Crystal record: Cs3Ag3Sb2 (R-3m)

Cs3Ag3Sb2 was built from Cs3Ag3P2 (R-3m; itself a constructed crystal) by replacing P by Sb.

r2SCAN: meta-GGA DFT (our DFT code), gave the structure
HSE06: hybrid DFT (our DFT code), at the r2SCAN geometry
PBEsol: plane-wave DFT (our DFT code), relaxed for itself
r2SCAN+D3(BJ)-ATM+SOC: meta-GGA DFT (our DFT code), relaxed for itself

Computing times, on virtual CPUs of a shared AMD EPYC server
Method | k-points | One run
r2SCAN (our DFT code) | 5×5×5 | 56 s on 1 CPU
PBEsol (our DFT code) | 5×5×5 | 28 s on 1 CPU
r2SCAN+D3(BJ)-ATM+SOC (our DFT code) | 5×5×5 | 63 s on 2 CPUs
MVS (VASP) | 5×5×5 | not given
HSE06 (our DFT code) | 3×3×3 | 35 s on 2 CPUs
DD-RSH-CAM (our DFT code) | 3×3×3 | 44 s on 2 CPUs
One run is the wall time to compute the 8-atom cell from scratch, at fixed geometry with those k-points, plus any analysis of its bands, orbitals and charges, which differs between methods. One run of DD-RSH-CAM (our DFT code) leaves out the run for its permittivity.

The crystal is trigonal, R-3m (No. 166, hexagonal axes), with a = 6.712 Å, c = 23.226 Å. Its sites are Sb 6c (0, 0, 0.2480); Ag 9d (0, 1/2, 1/2); Cs 3a (0, 0, 0), 6c (0, 0, 0.4136).

Property | r2SCAN | HSE06 | PBEsol | r2SCAN+D3(BJ)-ATM+SOC
Band gap (eV) | 1.58 | 1.85 | 1.22 | 1.51
Formation energy (eV/atom) | −0.438 | n/a | −0.323 | −0.420
Volume per atom (Å³) | 37.75 | n/a | 35.62 | 36.67
Mean static permittivity | 11.8 | n/a | 13.7 | n/a
Bulk modulus (GPa) | n/a | n/a | 18 | n/a
Harmonic-mean electron mass (m_e) | 0.423 | n/a | 0.389 | 0.396
Harmonic-mean hole mass (m_e) | 0.75 | n/a | 0.67 | 0.81
Mean electronic permittivity | 6.48 | n/a | 7.73 | n/a
Shear modulus (GPa) | n/a | n/a | 7 | n/a

In r2SCAN the gap is indirect; the valence edge is mainly Sb p.

At 0 K, r2SCAN finds no imaginary vibration at the zone centre, though PBEsol in the program VASP finds a vibration that is very soft or unstable.